Relaxed structures: I4/mmm XeF2(211) on P3221 SiO2(01-11)

3 cells of XeF2(211) on 3 of SiO2(01-11), with [1-31] along [1-213]; the film is strained by +2.5% and −2.6% in the plane and −0.1% along its normal. The learned potential PET-MAD placed the film on the substrate, for up to three pairs of terminations. DFT then relaxed up to 6 Å on each side of the interface, with the rest of the substrate held and the rest of the film rigid, and the same atoms of each slab alone.

The interface (66 F, 108 O, 54 Si and 33 Xe atoms), relaxed in r2SCAN+rVV10:
261
Lattice="-2.437 6.8404 0 -12.185 -6.8404 0 0 0 53.76" pbc="T T F"
O -13.514 -1.362 7.005
O -8.64 -1.362 7.005
O -3.766 -1.362 7.005
O -10.377 -3.368 7.804
O -7.94 3.472 7.804
O -3.065 3.472 7.804
Si -9.454 -2.025 8.12
Si -4.58 -2.025 8.12
Si -2.143 4.815 8.12
O -12.298 -5.225 8.27
O -9.861 1.616 8.27
O -4.987 1.616 8.27
Si -10.875 -4.575 8.69
Si -8.438 2.265 8.69
Si -3.564 2.265 8.69
O -12.319 0.99 8.818
O -7.445 0.99 8.818
O -2.571 0.99 8.818
O -10.539 -0.976 8.909
O -5.665 -0.976 8.909
O -3.228 5.864 8.909
Si -10.815 0.562 8.975
Si -5.941 0.562 8.975
Si -1.067 0.562 8.975
O -13.479 -2.534 9.477
O -8.605 -2.534 9.477
O -6.168 4.306 9.477
O -11.085 -4.132 10.251
O -8.648 2.708 10.251
O -3.774 2.708 10.251
O -10.47 0.84 10.921
O -5.596 0.84 10.921
O -0.722 0.84 10.921
Si -13.465 -2.137 11.009
Si -8.591 -2.137 11.009
Si -6.154 4.703 11.009
O -12.473 -0.868 11.293
O -7.599 -0.867 11.293
O -2.725 -0.868 11.293
Si -12.012 -4.604 11.443
Si -9.575 2.236 11.443
Si -4.701 2.236 11.443
O -10.006 -1.704 11.644
O -5.132 -1.704 11.644
O -2.695 5.136 11.644
O -13.042 -3.454 11.872
O -8.168 -3.454 11.872
Si -11.025 -0.511 11.863
Si -6.151 -0.511 11.863
Si -1.277 -0.511 11.863
O -5.731 3.386 11.872
O -11.078 -4.918 12.698
O -8.641 1.922 12.698
O -3.767 1.922 12.698
O -11.078 -0.194 13.439
O -6.204 -0.194 13.439
O -1.33 -0.194 13.439
Si -11.053 -4.657 14.294
Si -8.616 2.183 14.294
Si -3.742 2.183 14.294
O -12.947 -1.725 14.442
O -8.073 -1.725 14.442
O -3.199 -1.725 14.442
O -10.093 -3.396 14.614
O -7.656 3.445 14.614
O -2.782 3.444 14.614
Si -12.012 -0.438 14.729
Si -7.138 -0.438 14.729
Si -2.264 -0.438 14.729
O -12.53 -4.321 14.844
O -10.093 2.519 14.844
O -5.219 2.519 14.844
O -12.947 0.849 15.016
O -8.073 0.849 15.016
O -3.199 0.849 15.016
Si -13.49 -3.06 15.165
Si -8.616 -3.06 15.165
Si -6.179 3.78 15.165
O -11.078 -0.683 16.02
O -6.204 -0.683 16.02
O -1.33 -0.683 16.02
O -13.515 -2.799 16.76
O -8.641 -2.799 16.76
O -6.204 4.042 16.76
Si -11.053 -0.421 17.615
Si -6.179 -0.421 17.615
Si -1.305 -0.421 17.615
O -10.51 -4.33 17.764
O -8.073 2.51 17.764
O -3.199 2.51 17.764
O -10.093 0.84 17.936
O -5.219 0.84 17.936
O -0.345 0.84 17.936
Si -9.575 -3.043 18.051
Si -7.138 3.797 18.051
Si -2.264 3.797 18.051
O -12.53 -0.085 18.166
O -7.656 -0.085 18.166
O -2.782 -0.085 18.166
O -10.51 -1.756 18.338
O -5.636 -1.756 18.338
O -3.199 5.085 18.338
Si -11.053 -5.665 18.486
Si -8.616 1.176 18.486
Si -3.742 1.176 18.486
O -8.641 -3.287 19.341
O -6.204 3.553 19.341
O -1.33 3.553 19.341
O -11.078 -5.403 20.082
O -8.641 1.437 20.082
O -3.767 1.437 20.082
Si -13.473 -3.016 20.947
Si -8.616 -3.014 20.949
O -0.786 -0.098 21.046
Si -6.171 3.799 20.953
O -10.483 -0.093 21.108
O -5.614 -0.117 21.108
O -12.508 -1.758 21.233
O -7.635 -1.766 21.251
O -5.21 5.059 21.252
Si -12.024 -5.664 21.373
Si -9.563 1.203 21.397
Si -4.676 1.169 21.389
O -10.09 -2.674 21.487
O -5.211 -2.707 21.502
O -2.774 4.156 21.467
O -12.939 -4.361 21.65
O -8.073 -4.353 21.654
O -5.614 2.462 21.663
Si -3.735 5.411 21.808
Si -11.051 -1.416 21.857
Si -6.169 -1.443 21.852
O -3.669 0.908 22.613
O -11.11 -5.957 22.651
O -8.61 1.017 22.678
O -11.094 -1.15 23.429
O -6.206 -1.184 23.435
O -3.748 5.669 23.396
Si -11.035 -5.625 24.241
Si -3.657 1.188 24.212
Si -8.586 1.259 24.286
O -10.064 -4.337 24.404
O -12.975 -2.623 24.467
O -2.752 2.481 24.53
O -5.583 4.157 24.513
O -8.046 -2.64 24.56
O -5.18 1.501 24.64
O -7.607 2.512 24.629
O -12.492 -5.229 24.801
Si -11.942 -1.39 24.822
Si -7.085 -1.358 24.796
O -10.057 1.617 24.831
Si -4.608 5.438 24.753
O -12.879 -0.056 25.007
O -8.023 -0.059 24.991
O -3.122 -0.112 24.988
Si -8.66 -4.015 25.098
Si -6.084 2.75 25.091
Si -1.294 2.85 25.129
O -3.552 5.215 25.964
O -11.023 -1.687 26.071
O -6.085 -1.49 26.051
F -8.868 -3.917 26.662
F -5.993 2.785 26.671
F -1.437 2.992 26.691
Xe -6.137 -2.817 27.655
F -12.163 -6.052 27.809
Xe -4.543 5.451 28.095
Xe -12.648 0.639 28.283
F -10.711 0.551 28.765
F -8.406 2.735 29.166
F -3.785 2.571 29.445
F -11.922 -2.114 29.531
F -7.84 0.136 29.536
Xe -9.965 -2.318 29.937
Xe -5.921 0.087 30.044
Xe -1.863 2.292 29.986
F -8.02 -2.542 30.397
F -3.948 -0.095 30.497
F -12.139 -4.825 30.55
F -9.286 -5.168 31.298
F -1.133 -0.631 31.262
F -5.185 -2.681 31.4
Xe -13.829 -0.859 31.834
Xe -9.776 1.472 31.765
Xe -5.71 3.785 31.848
F -7.834 1.264 32.279
F -3.781 3.425 32.308
F -11.913 -1.107 32.367
F -13.185 -3.765 33.138
F -9.123 -1.485 33.138
F -5.061 0.795 33.138
Xe -11.223 -3.974 33.631
Xe -7.162 -1.694 33.631
Xe -3.1 0.586 33.631
F -9.267 -4.19 34.132
F -5.205 -1.91 34.132
F -1.143 0.37 34.132
F -12.993 -0.059 34.915
F -8.931 2.221 34.915
F -4.87 4.502 34.915
Xe -11.032 -0.268 35.408
Xe -6.97 2.012 35.408
Xe -2.908 4.293 35.408
F -13.137 -2.763 35.909
F -9.075 -0.483 35.909
F -5.014 1.797 35.909
F -10.364 -3.192 36.693
F -6.303 -0.912 36.693
F -2.241 1.368 36.693
Xe -12.465 -5.682 37.186
Xe -8.403 -3.401 37.186
Xe -4.341 -1.121 37.186
F -10.508 -5.897 37.687
F -6.446 -3.617 37.687
F -2.385 -1.337 37.687
F -10.173 0.514 38.47
F -6.111 2.794 38.47
F -2.05 5.075 38.47
Xe -12.273 -1.975 38.964
Xe -8.211 0.305 38.964
Xe -4.15 2.585 38.964
F -10.316 -2.191 39.464
F -6.255 0.09 39.464
F -2.193 2.37 39.464
F -11.606 -4.9 40.248
F -7.544 -2.619 40.248
F -3.482 -0.339 40.248
Xe -9.644 -5.109 40.741
Xe -5.583 -2.828 40.741
Xe -1.521 -0.548 40.741
F -14.187 -0.764 41.242
F -10.125 1.516 41.242
F -6.063 3.796 41.242
F -11.431 -1.159 42.051
F -7.37 1.122 42.051
F -3.308 3.402 42.051
Xe -9.486 -1.413 42.568
Xe -5.425 0.867 42.568
Xe -1.363 3.147 42.568
F -11.613 -3.952 43.117
F -7.551 -1.672 43.117
F -3.489 0.608 43.117
F -8.861 -4.341 43.879
F -4.799 -2.06 43.879
F -0.738 0.22 43.879
Xe -13.418 -0.034 44.419
Xe -9.357 2.246 44.419
Xe -5.295 4.526 44.419
F -11.491 -0.278 44.995
F -7.429 2.002 44.995
F -3.368 4.282 44.995
F -12.703 -2.915 45.716
F -8.641 -0.635 45.716
F -4.58 1.645 45.716
Xe -10.756 -3.123 46.225
Xe -6.694 -0.843 46.225
Xe -2.633 1.437 46.225
F -8.824 -3.346 46.79
F -4.763 -1.066 46.79
F -0.701 1.214 46.79

The strained slab of I4/mmm XeF2(211) alone (66 F and 33 Xe atoms), relaxed in r2SCAN+rVV10:
99
Lattice="-2.437 6.8404 0 -12.185 -6.8404 0 0 0 33.6" pbc="T T F"
F -12.132 -5.698 7.248
F -8.077 -3.412 7.252
F -4.021 -1.137 7.25
Xe -12.647 0.895 7.773
Xe -8.597 3.178 7.782
Xe -4.537 5.457 7.779
F -10.715 0.672 8.278
F -6.664 2.955 8.283
F -2.604 5.23 8.281
F -11.918 -1.934 9.099
F -7.851 0.355 9.092
F -3.792 2.614 9.085
Xe -9.993 -2.189 9.611
Xe -5.925 0.099 9.606
Xe -1.871 2.36 9.601
F -12.126 -4.747 10.117
F -8.062 -2.454 10.132
F -3.992 -0.165 10.123
F -9.323 -5.104 10.886
F -5.265 -2.822 10.892
F -1.199 -0.542 10.886
Xe -13.899 -0.8 11.418
Xe -9.839 1.477 11.419
Xe -5.779 3.758 11.424
F -11.971 -1.059 11.946
F -7.912 1.22 11.946
F -3.851 3.503 11.954
F -13.245 -3.739 12.749
F -9.183 -1.459 12.749
F -5.122 0.821 12.749
Xe -11.284 -3.948 13.243
Xe -7.222 -1.668 13.243
Xe -3.16 0.612 13.243
F -9.327 -4.164 13.744
F -5.265 -1.884 13.744
F -1.204 0.396 13.744
F -13.053 -0.032 14.527
F -8.992 2.248 14.527
F -4.93 4.528 14.527
Xe -11.092 -0.242 15.02
Xe -7.03 2.039 15.02
Xe -2.969 4.319 15.02
F -13.197 -2.737 15.521
F -9.135 -0.457 15.521
F -5.074 1.823 15.521
F -10.425 -3.166 16.305
F -6.363 -0.886 16.305
F -2.301 1.394 16.305
Xe -12.525 -5.655 16.798
Xe -8.463 -3.375 16.798
Xe -4.402 -1.095 16.798
F -10.568 -5.871 17.299
F -6.507 -3.591 17.299
F -2.445 -1.311 17.299
F -10.233 0.54 18.082
F -6.171 2.821 18.082
F -2.11 5.101 18.082
Xe -12.333 -1.949 18.575
Xe -8.272 0.331 18.575
Xe -4.21 2.611 18.575
F -10.377 -2.164 19.076
F -6.315 0.116 19.076
F -2.253 2.396 19.076
F -11.666 -4.873 19.86
F -7.604 -2.593 19.86
F -3.543 -0.313 19.86
Xe -9.705 -5.082 20.353
Xe -5.643 -2.802 20.353
Xe -1.581 -0.522 20.353
F -14.247 -0.738 20.854
F -10.185 1.542 20.854
F -6.123 3.822 20.854
F -11.492 -1.132 21.663
F -7.43 1.148 21.663
F -3.368 3.428 21.663
Xe -9.547 -1.387 22.18
Xe -5.485 0.893 22.18
Xe -1.423 3.174 22.18
F -11.673 -3.926 22.729
F -7.611 -1.646 22.729
F -3.55 0.634 22.729
F -8.921 -4.314 23.491
F -4.86 -2.034 23.491
F -0.798 0.246 23.491
Xe -13.479 -0.008 24.031
Xe -9.417 2.272 24.031
Xe -5.355 4.552 24.031
F -11.551 -0.252 24.607
F -7.49 2.028 24.607
F -3.428 4.309 24.607
F -12.763 -2.889 25.328
F -8.701 -0.609 25.328
F -4.64 1.671 25.328
Xe -10.816 -3.097 25.837
Xe -6.755 -0.817 25.837
Xe -2.693 1.463 25.837
F -8.885 -3.32 26.402
F -4.823 -1.04 26.402
F -0.761 1.24 26.402
